Relaxed point defects in Y4C7 (P21/c)

Each is one defect in a periodic cell, named by the atoms that it adds and removes. Nearby atoms may have rearranged, and its site needn't be the most stable one. Unless it was free, the lattice is the bulk crystal's, which may come from another functional.

One interstitial Fe atom (C140FeY80, charge +2, atomic moments summing to 1.6 μB), relaxed in r2SCAN:
221
Lattice="7.8684 0 12.525 5.3462 -13.7101 -6.2604 5.3462 13.7101 -6.2604" pbc="T T T"
C 8.947 1.441 -9.691
C 8.597 2.717 -9.599
C 10.771 -1.43 -9.104
C 7.993 -3.914 -8.928
Y 9.844 4.686 -8.358
Y 10.835 0.771 -7.934
Y 8.077 -6.111 -7.761
Y 7.132 0.752 -7.827
Y 8.083 7.636 -7.75
Y 9.096 -2.247 -7.288
C 10.9 2.987 -6.769
C 7.179 2.981 -6.707
C 7.705 -9.554 -6.551
C 8.134 -8.299 -6.566
C 11.431 4.18 -6.564
C 8.142 5.432 -6.561
C 7.716 4.173 -6.53
C 9.042 -0.009 -6.284
C 12.772 0.012 -6.323
C 5.336 -0.021 -6.212
C 6.25 -5.422 -5.959
C 9.967 -5.433 -5.95
C 6.69 -4.172 -5.961
C 10.389 -4.177 -5.992
C 6.244 8.297 -5.954
C 6.661 9.558 -5.977
C 7.208 -2.972 -5.772
C 10.91 -2.977 -5.828
C 7.178 10.758 -5.795
Y 12.734 2.269 -5.429
Y 5.276 -11.46 -5.255
Y 8.991 2.235 -5.278
Y 5.273 2.236 -5.224
Y 6.33 -7.605 -4.757
Y 10.038 -7.612 -4.762
Y 6.312 6.1 -4.762
Y 10.018 6.12 -4.767
Y 10.906 -0.771 -4.745
Y 14.742 -0.787 -4.735
Y 7.24 -0.77 -4.621
Y 12.014 -4.61 -4.157
Y 4.562 9.075 -4.16
Y 8.282 9.1 -4.153
Y 4.597 -4.601 -4.135
Y 8.32 -4.605 -4.133
C 10.873 1.436 -3.65
C 6.396 -9.807 -3.606
C 14.872 1.439 -3.577
C 6.385 3.894 -3.59
C 10.092 3.936 -3.606
C 7.318 -12.273 -3.464
C 10.577 2.726 -3.491
C 14.375 2.675 -3.538
C 6.907 -11.009 -3.432
C 3.6 1.427 -3.421
C 7.316 1.434 -3.438
C 3.183 2.688 -3.405
C 6.903 2.698 -3.41
C 4.523 -6.835 -3.141
C 8.247 -6.841 -3.13
C 11.949 6.843 -3.129
C 4.52 6.857 -3.13
C 8.233 6.865 -3.13
C 12.847 -1.418 -2.953
C 13.292 -2.669 -2.897
C 5.843 11.019 -2.863
C 5.873 -2.686 -2.827
C 9.601 -2.667 -2.827
C 5.435 -1.434 -2.808
C 9.178 -1.407 -2.808
C 2.669 -3.887 -2.656
C 6.402 -3.882 -2.656
C 13.805 -3.859 -2.656
C 6.358 9.821 -2.677
C 10.085 9.811 -2.671
C 10.12 -3.864 -2.645
Y 12.83 0.916 -2.434
Y 8.194 -9.07 -2.137
Y 4.464 4.619 -2.114
Y 8.173 4.651 -2.118
Y 11.883 4.67 -2.11
Y 9.103 0.819 -1.734
Y 1.777 0.759 -1.629
Y 5.462 0.769 -1.644
Y 16.644 0.787 -1.648
Y 6.471 -6.065 -1.496
Y 10.178 -6.077 -1.5
Y 6.433 7.618 -1.51
Y 10.146 7.629 -1.502
Y 3.764 -2.24 -1.006
Y 7.518 -2.234 -1.013
Y 11.262 -2.168 -1.034
Y 14.834 -2.188 -0.996
Y 7.485 11.464 -1.049
C 9.32 -10.747 -0.529
C 13.017 2.663 -0.466
C 9.304 2.934 -0.496
C 1.84 2.957 -0.476
C 5.571 2.958 -0.479
C 13.816 5.199 -0.358
C 9.819 -9.543 -0.316
C 6.518 -8.276 -0.313
C 10.226 -8.281 -0.312
C 13.469 3.91 -0.312
C 9.807 4.144 -0.316
C 6.088 4.159 -0.294
C 6.51 5.417 -0.312
C 10.214 5.405 -0.315
Fe 13.083 0.748 -0.086
C 3.711 0.001 -0.003
C 7.492 0.004 -0.004
C 18.488 0.015 -0.007
C 11.402 0.032 0.137
C 14.726 0.01 0.139
C 4.623 -5.403 0.305
C 8.361 -5.385 0.328
C 12.063 -5.418 0.335
C 12.455 -4.153 0.309
C 5.056 -4.148 0.285
C 8.799 -4.131 0.294
C 8.333 8.281 0.308
C 12.059 8.261 0.31
C 8.761 9.535 0.27
C 9.287 10.733 0.432
C 5.584 -2.953 0.465
C 12.974 -2.951 0.499
C 9.338 -2.937 0.466
C 16.633 -2.93 0.472
Y 11.128 -11.486 0.93
Y 3.648 2.249 1.004
Y 7.368 2.239 0.998
Y 11.007 2.341 1.14
Y 14.813 2.36 1.216
Y 8.387 -7.602 1.493
Y 12.107 -7.628 1.496
Y 8.403 6.104 1.507
Y 12.127 6.091 1.531
Y 1.929 -0.759 1.629
Y 5.633 -0.758 1.613
Y 9.324 -0.768 1.665
Y 16.807 -0.774 1.687
Y 13.076 -0.938 1.991
Y 14.081 -4.676 2.108
Y 6.662 -4.608 2.12
Y 10.372 -4.63 2.134
Y 10.384 9.095 2.106
C 8.402 -9.881 2.639
C 12.166 -9.83 2.647
C 4.771 3.893 2.648
C 8.502 3.883 2.642
C 12.212 3.88 2.663
C 15.939 3.918 2.74
C 12.674 -11.031 2.841
C 5.708 1.432 2.795
C 9.396 1.411 2.83
C 5.288 2.692 2.823
C 8.98 2.675 2.852
C 12.707 2.673 2.932
C 13.141 1.428 2.996
C 10.299 -6.884 3.137
C 14.018 -6.875 3.133
C 6.617 6.868 3.136
C 10.319 6.858 3.13
C 14.026 6.856 3.125
C 4.231 -2.697 3.393
C 7.964 -2.721 3.42
C 15.346 -2.716 3.442
C 7.547 -1.458 3.414
C 3.807 -1.44 3.398
C 11.62 11.029 3.438
C 11.626 -2.702 3.481
C 11.178 -1.447 3.514
C 14.961 -1.443 3.521
C 11.195 12.289 3.471
C 8.455 -3.927 3.628
C 12.185 -3.885 3.615
C 12.158 9.836 3.602
Y 10.25 -9.124 4.115
Y 13.963 -9.108 4.137
Y 6.557 4.626 4.137
Y 10.267 4.631 4.157
Y 13.973 4.637 4.183
Y 7.593 0.741 4.62
Y 3.887 0.754 4.569
Y 11.273 0.75 4.707
Y 8.518 -6.137 4.762
Y 12.234 -6.122 4.766
Y 8.533 7.623 4.751
Y 12.239 7.626 4.763
Y 5.867 -2.259 5.213
Y 9.535 -2.251 5.295
Y 13.252 -2.267 5.336
Y 13.234 11.483 5.259
C 11.303 -10.769 5.814
C 7.689 2.957 5.757
C 11.349 2.969 5.815
C 12.263 -8.315 5.948
C 8.585 5.43 5.942
C 11.828 -9.567 5.982
C 8.186 4.164 5.955
C 11.873 4.167 5.988
C 12.295 5.427 5.96
C 5.806 -0.017 6.211
C 9.49 -0.015 6.297
C 10.798 9.566 6.548
C 10.403 -5.453 6.568
C 7.119 -4.186 6.553
C 10.819 -4.193 6.561
C 10.419 8.294 6.577
C 7.613 -2.978 6.744
C 11.327 -2.989 6.759
Y 9.434 2.229 7.293
Y 10.51 -7.606 7.812
Y 10.479 6.082 7.76
Y 7.704 -0.781 7.903
Y 11.402 -0.775 7.927
Y 8.745 -4.619 8.383
C 10.541 3.888 8.927
C 7.752 1.421 9.102
C 10.005 -2.692 9.697
C 9.572 -1.438 9.721
